Relaxed structures: P42/nmc ZrO2(001) on Ibam Ba2ZnBi2(010)

4 cells of ZrO2(001) on 1 of Ba2ZnBi2(010), with [010] along [001]; the film is strained by +1.6% and −1.4% in the plane and +0.2% along its normal. The learned potential PET-MAD placed the film on the substrate, for up to three pairs of terminations. DFT then relaxed up to 6 Å on each side of the interface, with the rest of the substrate held and the rest of the film rigid, and the same atoms of each slab alone.

The interface (16 Ba, 16 Bi, 56 O, 8 Zn and 28 Zr atoms), relaxed in r2SCAN+rVV10:
124
Lattice="7.094 0 0 0 7.3039 0 0 0 60.48" pbc="T T F"
Ba 0.004 1.566 7.607
Ba 3.545 5.75 7.604
Bi 3.55 2.147 7.86
Bi 7.093 5.175 7.86
Zn 1.774 3.661 9.517
Zn 5.32 3.657 9.515
Bi 0.003 2.123 11.113
Bi 3.547 5.183 11.113
Ba 3.547 1.513 11.468
Ba 0 5.791 11.468
Ba 0 2.139 14.766
Ba 3.547 5.165 14.766
Bi 3.547 1.528 15.09
Bi 0 5.776 15.09
Zn 1.774 0 16.714
Zn 5.321 0 16.714
Bi 0 1.528 18.337
Bi 3.547 5.776 18.337
Ba 3.547 2.139 18.661
Ba 0 5.165 18.661
Ba 0 1.513 21.959
Ba 3.547 5.791 21.959
Bi 3.547 2.124 22.284
Bi 0 5.179 22.284
Zn 1.774 3.652 23.907
Zn 5.321 3.652 23.907
Bi 0 2.124 25.53
Bi 3.547 5.179 25.53
Ba 3.547 1.513 25.855
Ba 0 5.791 25.855
Ba 0.001 2.06 29.166
Ba 3.549 5.191 29.163
Bi 3.553 1.525 29.454
Bi 0.007 5.724 29.451
Zn 1.769 7.29 31.115
Zn 5.314 7.263 31.115
Bi 7.075 1.315 32.83
Bi 3.532 5.912 32.839
Ba 3.526 2.143 32.981
Ba 7.069 5.075 32.963
O 1.92 2.2 35.211
O 5.507 4.938 35.21
O 1.324 5.577 35.247
O 4.867 1.581 35.252
Zr 1.626 0.276 35.938
Zr 5.156 6.863 35.942
Zr 5.179 3.232 36.268
Zr 1.601 3.912 36.256
O 6.897 0.214 36.825
O 3.372 6.986 36.87
O 3.43 3.776 37.124
O 6.98 3.41 37.241
O 1.716 1.55 37.794
O 5.276 5.54 37.807
O 5.093 1.805 37.93
O 1.56 5.325 37.927
Zr 6.981 1.578 38.729
Zr 3.455 5.298 38.741
Zr 6.929 5.183 38.95
Zr 3.377 1.623 38.952
O 3.33 3.497 39.823
O 3.341 7.056 39.812
O 6.891 7.112 39.777
O 6.882 3.349 39.873
O 1.611 1.599 40.419
O 5.148 5.242 40.412
O 5.025 1.588 40.492
O 1.475 5.251 40.491
Zr 1.565 3.42 41.441
Zr 5.112 3.42 41.441
Zr 1.565 7.072 41.441
Zr 5.112 7.072 41.441
O 3.339 3.419 42.497
O 6.886 3.419 42.497
O 3.339 7.071 42.497
O 6.886 7.071 42.497
O 1.565 1.595 43.011
O 5.112 1.595 43.011
O 1.565 5.247 43.011
O 5.112 5.247 43.011
Zr 3.338 1.592 44.068
Zr 6.885 1.592 44.068
Zr 3.338 5.244 44.068
Zr 6.885 5.244 44.068
O 3.337 3.418 45.091
O 6.884 3.418 45.091
O 3.337 7.07 45.091
O 6.884 7.07 45.091
O 1.562 1.593 45.628
O 5.109 1.593 45.628
O 1.562 5.245 45.628
O 5.109 5.245 45.628
Zr 1.565 3.42 46.651
Zr 5.112 3.42 46.651
Zr 1.565 7.072 46.651
Zr 5.112 7.072 46.651
O 3.339 3.424 47.675
O 6.886 3.424 47.675
O 3.339 7.076 47.675
O 6.886 7.076 47.675
O 1.564 1.595 48.274
O 5.111 1.595 48.274
O 1.564 5.247 48.274
O 5.111 5.247 48.274
Zr 3.335 1.586 49.297
Zr 6.882 1.586 49.297
Zr 3.335 5.238 49.297
Zr 6.882 5.238 49.297
O 3.35 3.414 50.245
O 6.897 3.414 50.245
O 3.35 7.066 50.245
O 6.897 7.066 50.245
O 1.581 1.586 50.989
O 5.128 1.586 50.989
O 1.581 5.237 50.989
O 5.128 5.237 50.989
Zr 1.582 3.412 51.901
Zr 5.129 3.412 51.901
Zr 1.582 7.064 51.901
Zr 5.129 7.064 51.901
O 3.355 3.415 52.871
O 6.902 3.415 52.871
O 3.355 7.067 52.871
O 6.902 7.067 52.871

The strained slab of P42/nmc ZrO2(001) alone (56 O and 28 Zr atoms), relaxed in r2SCAN+rVV10:
84
Lattice="7.094 0 0 0 7.3039 0 0 0 30.72" pbc="T T F"
O 1.599 2.357 6.538
O 1.6 6.009 6.539
O 5.148 1.579 6.561
O 5.143 5.232 6.561
Zr 1.599 0.568 7.425
Zr 1.601 4.219 7.425
Zr 5.147 3.352 7.468
Zr 5.146 7.004 7.468
O 3.377 0.183 8.362
O 6.917 0.179 8.364
O 3.377 3.83 8.365
O 6.916 3.835 8.362
O 1.599 1.783 9.226
O 5.148 2.026 9.246
O 1.601 5.434 9.227
O 5.146 5.679 9.246
Zr 3.385 1.515 10.184
Zr 6.91 1.514 10.187
Zr 3.384 5.166 10.187
Zr 6.91 5.167 10.184
O 3.366 3.363 11.162
O 6.924 3.365 11.161
O 3.366 7.017 11.161
O 6.924 7.015 11.162
O 1.596 1.517 11.768
O 5.146 1.505 11.759
O 1.599 5.169 11.768
O 5.144 5.157 11.76
Zr 1.601 3.337 12.76
Zr 5.148 3.337 12.76
Zr 1.601 6.989 12.76
Zr 5.148 6.989 12.76
O 3.374 3.336 13.816
O 6.921 3.336 13.816
O 3.374 6.988 13.816
O 6.921 6.988 13.816
O 1.601 1.511 14.33
O 5.148 1.511 14.33
O 1.601 5.163 14.33
O 5.148 5.163 14.33
Zr 3.374 1.509 15.387
Zr 6.921 1.509 15.387
Zr 3.374 5.161 15.387
Zr 6.921 5.161 15.387
O 3.373 3.335 16.41
O 6.92 3.335 16.41
O 3.373 6.987 16.41
O 6.92 6.987 16.41
O 1.598 1.51 16.947
O 5.145 1.51 16.947
O 1.598 5.162 16.947
O 5.145 5.162 16.947
Zr 1.601 3.337 17.97
Zr 5.148 3.337 17.97
Zr 1.601 6.989 17.97
Zr 5.148 6.989 17.97
O 3.374 3.34 18.994
O 6.921 3.34 18.994
O 3.374 6.992 18.994
O 6.921 6.992 18.994
O 1.599 1.512 19.593
O 5.146 1.512 19.593
O 1.599 5.164 19.593
O 5.146 5.164 19.593
Zr 3.371 1.503 20.617
Zr 6.918 1.503 20.617
Zr 3.371 5.155 20.617
Zr 6.918 5.155 20.617
O 3.385 3.331 21.564
O 6.932 3.331 21.564
O 3.385 6.983 21.564
O 6.932 6.983 21.564
O 1.616 1.502 22.308
O 5.163 1.502 22.308
O 1.616 5.154 22.308
O 5.163 5.154 22.308
Zr 1.618 3.329 23.22
Zr 5.165 3.329 23.22
Zr 1.618 6.981 23.22
Zr 5.165 6.981 23.22
O 3.39 3.332 24.19
O 6.937 3.332 24.19
O 3.39 6.984 24.19
O 6.937 6.984 24.19
